Relaxed structures from a DFT study of one added water molecule (whole or as two hydroxyls) in amorphous Ga-Zn oxide (Ga:Zn = 1:1)

They can include metastable forms and reference structures, such as a clean host or a free molecule. Learned potentials proposed many of the starting structures, and made any amorphous part.

A periodic cell (Ga36H2O91Zn36), relaxed in r2SCAN:
165
Lattice="12.65 0 0 0 12.65 0 0 0 12.65" pbc="T T T"
O 4.947 3.159 0.101
O 7.442 3.822 0.133
O 7.853 7.175 0.11
O 7.214 10.072 0.2
O 10.185 9.216 0.334
Zn 10.708 0.169 0.398
H 7.176 4.705 0.415
O 5.723 0.533 0.481
Ga 6.522 8.4 0.598
O 11.157 6.56 0.699
Ga 4.029 12.419 0.682
Ga 9.171 3.098 0.831
Ga 3.769 4.261 0.928
O 4.287 10.589 0.923
O 10.716 2.016 0.983
Ga 6.279 2.274 1.041
Zn 7.185 12.001 0.989
O 2.353 3.068 1.14
Zn 9.53 7.518 1.073
Zn 2.575 9.549 1.168
Zn 11.699 9.874 1.232
O 0.903 10.629 1.224
O 1.14 5.917 1.284
O 7.997 1.898 1.75
O 9.64 4.524 1.904
Ga 12.051 5.616 1.994
O 11.284 11.813 1.98
O 3.984 5.655 2.084
O 3.422 0.388 2.324
O 0.567 1.159 2.323
O 6.139 8.346 2.4
Ga 0.439 11.97 2.416
Ga 2.319 1.817 2.489
Ga 11.683 2.263 2.478
Ga 2.353 6.457 2.525
O 2.402 8.293 2.638
O 5.407 2.539 2.711
O 12.348 3.947 2.807
O 6.493 11.936 2.892
Zn 5.485 6.605 2.965
O 9.135 7.272 2.987
Zn 5.287 10.205 3.049
Ga 8.653 5.412 3.15
O 11.685 9.256 3.11
O 6.792 5.164 3.172
Zn 5.158 0.65 3.28
Zn 10.398 11.085 3.512
O 8.837 10.074 3.605
Zn 8.475 1.843 3.674
O 11.839 6.498 3.652
Zn 0.896 9.287 3.737
Ga 10.673 7.933 3.9
Zn 7.672 8.543 3.888
Ga 6.087 3.649 4.026
O 1.014 11.272 4.008
O 10.657 2.204 4.06
O 9.097 0.105 4.179
O 2.282 2.49 4.18
O 2.004 5.659 4.166
O 3.728 10.309 4.193
Zn 1.062 3.925 4.26
Ga 7.712 11.414 4.308
Zn 3.378 8.51 4.599
Zn 10.968 4.101 4.72
O 6.469 9.945 4.671
O 9.306 4.921 4.766
O 4.631 6.98 4.763
O 7.355 2.771 5.004
O 4.421 0.76 5.113
O 4.629 3.857 5.179
Zn 0.469 6.511 5.203
Ga 10.602 0.799 5.346
O 1.531 8.275 5.288
O 11.175 11.623 5.251
Zn 3.517 5.457 5.377
O 7.519 7.34 5.396
Ga 3.598 2.364 5.465
Zn 3.445 11.601 5.525
Ga 0.372 11.833 5.648
O 12.555 4.467 5.702
O 10.604 8.421 5.689
O 12.503 1.058 5.956
Ga 5.926 6.962 6.144
O 7.325 12.049 6.101
Zn 8.436 5.845 6.187
Zn 5.73 0.384 6.5
Zn 6.188 10.054 6.506
Zn 10.807 10.192 6.596
O 1.972 12.316 6.595
O 9.643 1.252 6.869
Zn 7.19 3.294 6.939
O 6.593 5.344 7.009
O 2.625 2.542 7.078
Zn 1.01 8.597 7.122
O 0.176 10.46 7.07
O 4.75 11.314 7.063
Ga 1.212 1.296 7.196
O 3.169 5.644 7.246
O 12.567 6.875 7.162
Ga 10.803 7.418 7.252
O 5.18 8.14 7.338
Ga 8.566 12.464 7.387
O 9.81 5.943 7.468
O 6.019 1.908 7.594
Zn 12.574 4.888 7.563
O 9.566 11.007 7.771
Zn 3.484 7.311 8.228
O 7.099 9.816 8.153
Ga 2.981 4.089 8.25
Zn 10.03 2.281 8.459
O 10.407 8.673 8.523
Ga 1.084 11.293 8.524
O 2.147 8.621 8.639
O 0.493 0.489 8.763
O 8.443 3.479 8.763
O 11.336 3.803 8.838
O 1.272 4.245 8.836
Zn 5.963 5.374 8.842
Ga 8.777 9.583 8.836
Ga 4.442 11.171 8.853
O 7.903 0.27 9.068
Zn 9.751 4.997 9.102
Ga 6.043 8.537 9.086
O 4.515 4.153 9.241
Ga 6.322 1.192 9.255
O 2.71 11.607 9.288
O 4.991 6.952 9.606
O 5.057 0.01 9.775
O 7.72 8.151 9.885
O 4.915 9.76 9.913
O 10.432 1.142 10
O 0.382 10.357 9.969
Ga 0.049 3.776 10.124
Zn 11.303 9.496 10.111
Zn 3.235 0.528 10.287
Ga 12.181 0.773 10.368
O 7.155 5.301 10.423
Ga 1.449 8.679 10.412
O 9.486 10.387 10.442
Zn 9.157 12.407 10.443
O 3.056 2.376 10.597
O 6.309 2.476 10.568
Ga 7.784 3.575 10.623
O 9.873 6.165 10.678
Ga 4.582 3.322 10.908
O 2.382 7.127 10.921
O 12.335 8.045 10.925
Ga 8.143 6.759 10.97
O 0.274 2.28 11.118
H 9.887 2.317 11.055
Ga 4.147 6.759 11.241
O 12.611 5.115 11.346
O 9.331 2.999 11.515
Ga 11.475 6.55 11.528
Zn 4.294 9.766 11.716
O 2.318 9.676 11.797
O 12.12 12.267 11.773
O 3.589 5.071 11.873
Zn 1.157 11.284 11.881
Zn 1.617 5.784 12.044
O 2.591 0.124 12.195
Zn 1.904 2.073 12.15
Ga 8.928 10.268 12.227
O 4.972 7.973 12.344
O 8.918 12.141 12.475

A periodic cell (Ga36H2O91Zn36), relaxed in HSE06:
165
Lattice="12.65 0 0 0 12.65 0 0 0 12.65" pbc="T T T"
O 4.958 3.175 0.095
O 7.44 3.814 0.13
O 7.855 7.186 0.1
O 7.221 10.067 0.203
O 10.186 9.216 0.336
Zn 10.709 0.167 0.402
H 7.179 4.695 0.407
O 5.717 0.538 0.486
Ga 6.523 8.401 0.598
O 11.155 6.538 0.691
Ga 4.025 12.42 0.683
Ga 9.167 3.096 0.836
Ga 3.771 4.262 0.922
O 4.279 10.597 0.906
O 10.709 2.014 0.994
Ga 6.279 2.276 1.039
Zn 7.168 11.987 0.981
O 2.365 3.062 1.134
Zn 9.535 7.512 1.068
Zn 2.574 9.561 1.17
Zn 11.691 9.877 1.25
O 0.9 10.637 1.23
O 1.144 5.92 1.288
O 7.992 1.907 1.753
O 9.617 4.519 1.909
Ga 12.062 5.625 1.993
O 11.284 11.811 1.987
O 3.98 5.656 2.078
O 3.419 0.397 2.317
O 0.564 1.159 2.326
O 6.143 8.343 2.398
Ga 0.433 11.971 2.42
Ga 2.313 1.819 2.485
Ga 11.682 2.264 2.478
Ga 2.357 6.459 2.525
O 2.397 8.291 2.636
O 5.41 2.542 2.704
O 12.341 3.95 2.796
O 6.49 11.936 2.898
Zn 5.483 6.604 2.97
O 9.144 7.27 2.986
O 11.682 9.253 3.117
Zn 5.301 10.199 3.075
O 6.79 5.165 3.179
Ga 8.648 5.415 3.154
Zn 5.153 0.656 3.273
Zn 10.398 11.092 3.527
O 11.845 6.505 3.644
O 8.835 10.086 3.603
Zn 8.476 1.84 3.676
Zn 0.894 9.29 3.738
Ga 10.676 7.929 3.901
Zn 7.681 8.55 3.891
Ga 6.082 3.649 4.018
O 1.002 11.275 4.011
O 10.671 2.197 4.065
O 9.101 0.109 4.193
O 2.28 2.499 4.168
Zn 1.059 3.936 4.247
O 2.01 5.663 4.163
O 3.737 10.299 4.206
Ga 7.715 11.419 4.309
Zn 3.365 8.502 4.602
Zn 10.965 4.099 4.707
O 6.485 9.951 4.684
O 9.308 4.93 4.764
O 4.632 6.977 4.772
O 7.35 2.78 4.994
O 4.421 0.767 5.111
O 4.625 3.846 5.17
Zn 0.469 6.511 5.2
O 1.523 8.276 5.291
O 11.179 11.628 5.261
Ga 10.609 0.801 5.356
Zn 3.523 5.452 5.377
O 7.508 7.336 5.388
Ga 3.587 2.361 5.455
Zn 3.454 11.603 5.528
O 12.552 4.473 5.69
O 10.601 8.419 5.686
Ga 0.373 11.836 5.653
O 12.505 1.054 5.968
Ga 5.926 6.96 6.147
O 7.331 12.057 6.102
Zn 8.434 5.854 6.182
Zn 5.731 0.387 6.496
Zn 6.201 10.069 6.516
Zn 10.811 10.195 6.605
O 1.973 12.319 6.582
O 9.653 1.242 6.878
Zn 7.154 3.299 6.927
O 6.589 5.343 7.012
O 2.622 2.537 7.07
Zn 1.001 8.593 7.126
O 0.184 10.467 7.076
O 4.757 11.318 7.066
Ga 1.218 1.285 7.198
O 3.175 5.636 7.248
O 12.553 6.874 7.156
Ga 10.796 7.421 7.247
O 5.189 8.126 7.348
Ga 8.569 12.463 7.388
O 9.789 5.967 7.478
O 6.023 1.899 7.602
Zn 12.576 4.886 7.552
O 9.558 11.003 7.772
Ga 2.983 4.084 8.245
Zn 3.49 7.305 8.238
O 7.104 9.807 8.159
Zn 10.023 2.282 8.469
O 10.408 8.682 8.51
Ga 1.076 11.293 8.536
O 2.134 8.599 8.644
O 0.493 0.486 8.764
O 8.446 3.479 8.778
O 11.339 3.812 8.831
O 1.274 4.236 8.822
Ga 8.778 9.581 8.839
Ga 4.441 11.172 8.85
Zn 5.958 5.375 8.853
O 7.906 0.267 9.067
Zn 9.75 4.999 9.096
Ga 6.044 8.537 9.089
O 4.509 4.151 9.244
Ga 6.33 1.187 9.258
O 2.712 11.614 9.267
O 4.992 6.954 9.619
O 5.065 0.003 9.769
O 7.718 8.142 9.878
O 4.913 9.762 9.905
O 10.433 1.144 10.009
O 0.38 10.352 9.971
Ga 0.051 3.784 10.11
Zn 11.304 9.482 10.105
Zn 3.252 0.518 10.294
Ga 12.18 0.782 10.367
O 7.165 5.298 10.424
Ga 1.445 8.674 10.415
O 9.483 10.377 10.445
Zn 9.16 12.4 10.441
O 3.07 2.369 10.597
O 6.311 2.477 10.561
Ga 7.786 3.572 10.624
O 9.872 6.169 10.678
Ga 4.587 3.317 10.905
O 2.389 7.137 10.939
O 12.334 8.035 10.923
Ga 8.143 6.758 10.967
O 0.281 2.289 11.098
H 9.879 2.318 11.062
Ga 4.148 6.761 11.249
O 12.619 5.122 11.327
O 9.326 2.996 11.522
Ga 11.474 6.541 11.523
Zn 4.282 9.756 11.707
O 2.308 9.675 11.796
O 12.127 12.281 11.77
O 3.589 5.078 11.878
Zn 1.157 11.287 11.889
Zn 1.617 5.786 12.043
Zn 1.908 2.075 12.138
O 2.598 0.126 12.191
Ga 8.931 10.264 12.229
O 4.98 7.975 12.342
O 8.922 12.131 12.471

A periodic cell (Ga36H2O91Zn36), relaxed in r2SCAN:
165
Lattice="12.65 0 0 0 12.65 0 0 0 12.65" pbc="T T T"
O 7.875 7.23 0.113
O 7.178 10.04 0.138
O 10.186 9.236 0.333
Zn 10.681 0.093 0.421
O 5.704 0.526 0.472
Ga 6.495 8.375 0.592
O 11.189 6.629 0.703
Ga 3.995 12.389 0.661
Ga 6.4 2.243 0.857
O 4.301 10.573 0.887
Ga 9.184 3.113 0.978
Ga 3.954 4.17 0.977
Zn 7.062 11.855 0.955
O 2.495 3.007 1.078
Zn 9.533 7.535 1.085
O 10.541 1.86 1.203
Zn 2.591 9.512 1.154
Zn 11.708 9.856 1.246
O 0.924 10.6 1.228
O 1.082 5.858 1.303
O 9.677 4.661 1.843
Ga 11.97 5.58 2.001
O 11.317 11.777 2.009
O 3.987 5.631 2.083
O 7.789 2.469 2.154
O 3.359 0.308 2.305
O 0.579 1.15 2.316
O 6.137 8.368 2.401
Ga 0.48 11.953 2.411
Ga 2.348 1.811 2.46
O 5.125 2.596 2.473
Ga 2.338 6.407 2.485
Ga 11.671 2.188 2.568
O 2.395 8.249 2.617
O 12.323 3.895 2.765
Zn 5.469 6.626 2.933
O 6.474 11.953 2.885
O 9.124 7.274 3.006
O 6.77 5.192 3.12
Ga 8.624 5.419 3.134
O 11.689 9.212 3.117
Zn 5.298 10.181 3.078
Zn 5.126 0.691 3.176
O 8.818 10.096 3.543
Zn 10.413 11.063 3.537
Ga 6.092 3.561 3.699
O 11.778 6.424 3.687
Zn 0.903 9.264 3.718
Zn 8.518 1.87 3.856
Ga 10.672 7.905 3.917
Zn 7.696 8.54 3.917
O 1.026 11.246 4.013
O 2.283 2.517 4.134
O 1.995 5.639 4.142
O 9.124 0.104 4.206
O 10.667 2.213 4.159
Zn 1.024 3.92 4.219
O 3.722 10.267 4.175
Ga 7.719 11.431 4.292
Zn 3.351 8.472 4.584
O 9.195 4.796 4.747
O 4.636 6.979 4.744
O 6.495 9.945 4.684
Zn 10.931 4.137 4.782
O 7.112 2.668 4.916
O 4.379 0.738 5.021
O 4.696 3.806 5.153
Zn 0.478 6.495 5.199
Zn 3.55 5.414 5.283
O 1.512 8.258 5.288
O 11.182 11.592 5.276
Ga 10.638 0.779 5.412
Ga 3.576 2.341 5.424
O 7.528 7.292 5.409
Zn 3.421 11.58 5.48
O 12.554 4.461 5.69
O 10.553 8.41 5.694
Ga 0.382 11.797 5.654
O 12.526 1.03 5.94
Ga 5.91 6.982 6.132
O 7.331 12.062 6.093
Zn 8.397 5.747 6.208
Zn 5.704 0.347 6.392
Zn 6.354 3.446 6.543
Zn 6.198 10.059 6.515
Zn 10.8 10.172 6.633
O 1.979 12.306 6.592
O 9.695 1.238 6.934
O 2.591 2.563 7.034
O 6.511 5.351 7.038
O 4.727 11.293 7.021
O 3.147 5.679 7.134
O 12.517 6.877 7.146
Zn 0.988 8.571 7.132
O 0.18 10.445 7.088
Ga 1.212 1.279 7.194
Ga 10.742 7.394 7.251
O 5.178 8.146 7.337
Ga 8.561 12.482 7.393
O 5.792 1.894 7.49
Zn 12.542 4.904 7.547
O 9.777 5.896 7.489
O 9.534 11.007 7.768
Ga 2.962 4.146 8.153
Zn 3.488 7.294 8.204
O 7.07 9.843 8.184
O 10.388 8.687 8.502
Ga 1.069 11.297 8.539
Zn 10.005 2.258 8.557
O 2.13 8.577 8.648
O 0.461 0.495 8.766
O 11.396 3.791 8.806
O 1.304 4.369 8.827
Ga 8.753 9.593 8.845
Ga 4.421 11.157 8.814
Zn 5.994 5.388 8.93
O 7.873 0.358 9.041
Ga 6.241 1.217 9.135
Ga 6.024 8.532 9.092
O 8.622 3.48 9.159
O 4.434 4.267 9.198
Zn 9.819 5.002 9.19
O 2.702 11.623 9.271
O 4.956 6.96 9.62
O 5.072 12.621 9.737
O 7.698 8.102 9.852
O 4.873 9.748 9.888
O 0.372 10.374 9.986
Ga 0.119 3.787 10.069
Zn 11.287 9.518 10.092
O 10.406 1.188 10.151
Zn 3.283 0.535 10.273
O 6.126 2.551 10.342
Ga 12.161 0.771 10.392
Ga 1.452 8.646 10.418
O 9.46 10.419 10.434
Zn 9.053 12.503 10.506
O 3.067 2.378 10.608
O 7.074 5.274 10.586
Ga 7.661 3.501 10.702
O 9.882 6.278 10.672
Ga 4.525 3.431 10.867
O 12.333 8.064 10.888
Ga 8.12 6.741 10.995
O 2.338 7.081 10.977
O 0.277 2.303 11.105
Ga 4.111 6.715 11.256
H 10.406 2.719 11.364
O 12.546 5.071 11.377
Ga 11.482 6.602 11.533
Zn 4.289 9.739 11.692
O 10.265 3.591 11.797
O 2.315 9.655 11.788
O 12.143 12.294 11.823
H 11.152 3.985 11.926
O 3.548 5.019 11.904
Zn 1.154 11.26 11.869
Zn 1.905 2.052 12.128
Zn 1.605 5.694 12.089
O 2.589 0.104 12.156
Ga 8.915 10.255 12.212
O 7.924 2.701 12.325
O 4.941 7.943 12.351
O 8.864 12.123 12.509
O 5.296 3.445 12.633

A periodic cell (Ga36H2O91Zn36), relaxed in HSE06:
165
Lattice="12.65 0 0 0 12.65 0 0 0 12.65" pbc="T T T"
O 7.873 7.24 0.104
O 7.187 10.039 0.146
O 10.185 9.235 0.336
Zn 10.684 0.098 0.423
O 5.706 0.528 0.481
Ga 6.496 8.38 0.592
O 11.187 6.606 0.696
Ga 3.998 12.394 0.661
Ga 6.394 2.248 0.861
O 4.291 10.582 0.867
Ga 9.177 3.108 0.984
Ga 3.941 4.18 0.96
Zn 7.063 11.855 0.954
O 2.495 3.007 1.076
Zn 9.534 7.524 1.079
O 10.545 1.867 1.204
Zn 2.588 9.527 1.157
O 0.92 10.611 1.233
O 1.094 5.863 1.304
Zn 11.698 9.86 1.263
O 9.643 4.657 1.843
Ga 11.994 5.597 2
O 11.315 11.78 2.014
O 7.797 2.429 2.142
O 3.985 5.633 2.073
O 3.364 0.321 2.297
O 0.578 1.151 2.322
O 6.139 8.363 2.398
Ga 0.473 11.956 2.417
Ga 2.345 1.813 2.455
O 5.145 2.593 2.478
Ga 2.345 6.414 2.486
Ga 11.672 2.192 2.564
O 2.39 8.251 2.615
O 12.309 3.904 2.762
Zn 5.47 6.621 2.937
O 6.477 11.945 2.892
O 9.132 7.274 3.005
O 6.769 5.186 3.124
Ga 8.619 5.424 3.138
O 11.686 9.215 3.124
Zn 5.314 10.174 3.103
Zn 5.129 0.691 3.173
Zn 10.41 11.078 3.549
O 8.823 10.102 3.56
Ga 6.084 3.566 3.708
O 11.791 6.443 3.675
Zn 0.901 9.268 3.722
Zn 8.512 1.861 3.854
Ga 10.672 7.908 3.917
Zn 7.704 8.543 3.922
O 1.015 11.251 4.017
O 2.284 2.525 4.123
O 2.003 5.643 4.138
O 9.124 0.103 4.223
O 10.681 2.202 4.159
Zn 1.025 3.932 4.208
O 3.731 10.258 4.186
Ga 7.721 11.43 4.3
Zn 3.341 8.466 4.586
O 9.209 4.818 4.745
O 4.637 6.974 4.749
O 6.509 9.945 4.698
Zn 10.933 4.128 4.759
O 7.124 2.692 4.912
O 4.383 0.744 5.022
O 4.69 3.796 5.151
Zn 0.476 6.497 5.196
Zn 3.551 5.414 5.289
O 1.507 8.26 5.291
O 11.186 11.6 5.285
Ga 10.643 0.782 5.422
Ga 3.567 2.336 5.416
O 7.518 7.286 5.402
Zn 3.428 11.583 5.48
O 12.552 4.469 5.678
O 10.552 8.41 5.692
Ga 0.382 11.802 5.659
O 12.527 1.028 5.956
Ga 5.911 6.978 6.134
O 7.33 12.069 6.095
Zn 8.394 5.749 6.206
Zn 5.699 0.347 6.401
Zn 6.35 3.439 6.543
Zn 6.199 10.066 6.526
Zn 10.8 10.177 6.637
O 1.979 12.309 6.579
O 9.696 1.232 6.938
O 2.592 2.554 7.029
O 6.504 5.349 7.035
O 4.729 11.295 7.025
O 3.152 5.67 7.14
O 12.503 6.877 7.141
Zn 0.975 8.569 7.135
O 0.185 10.453 7.093
Ga 1.22 1.267 7.198
Ga 10.735 7.397 7.246
O 5.186 8.136 7.342
Ga 8.56 12.482 7.393
O 5.809 1.889 7.5
Zn 12.54 4.902 7.535
O 9.758 5.918 7.498
O 9.525 11.006 7.768
Ga 2.961 4.139 8.151
Zn 3.49 7.292 8.21
O 7.074 9.834 8.187
O 10.384 8.693 8.491
Zn 10 2.259 8.564
Ga 1.062 11.293 8.552
O 2.116 8.56 8.652
O 0.466 0.489 8.767
O 11.393 3.802 8.8
O 1.3 4.348 8.809
Ga 8.752 9.592 8.847
Ga 4.419 11.16 8.813
Zn 5.98 5.391 8.93
O 7.874 0.353 9.041
Ga 6.251 1.217 9.143
Ga 6.024 8.535 9.093
O 8.623 3.477 9.173
O 4.428 4.26 9.198
Zn 9.813 5.003 9.185
O 2.701 11.626 9.255
O 4.952 6.965 9.625
O 5.075 12.623 9.727
O 7.694 8.098 9.848
O 4.875 9.753 9.881
O 0.367 10.366 9.989
O 10.414 1.177 10.144
Ga 0.114 3.792 10.056
Zn 11.286 9.5 10.087
Zn 3.293 0.528 10.278
O 6.129 2.554 10.341
Ga 12.165 0.776 10.389
Ga 1.444 8.639 10.421
O 9.457 10.405 10.437
Zn 9.064 12.488 10.496
O 3.075 2.373 10.607
O 7.076 5.28 10.578
Ga 7.655 3.512 10.706
O 9.875 6.273 10.676
Ga 4.526 3.425 10.864
O 12.329 8.047 10.884
Ga 8.116 6.743 10.993
O 2.344 7.089 10.988
O 0.283 2.308 11.085
Ga 4.112 6.72 11.259
H 10.415 2.712 11.36
O 12.549 5.07 11.364
Ga 11.476 6.588 11.529
Zn 4.275 9.731 11.683
O 10.278 3.576 11.797
O 2.303 9.65 11.787
O 12.152 12.308 11.821
H 11.159 3.971 11.925
O 3.554 5.025 11.899
Zn 1.156 11.264 11.877
Zn 1.907 2.052 12.119
Zn 1.603 5.699 12.083
O 2.598 0.107 12.153
Ga 8.918 10.252 12.214
O 7.91 2.736 12.333
O 4.949 7.945 12.345
O 8.874 12.115 12.503
O 5.277 3.433 12.634
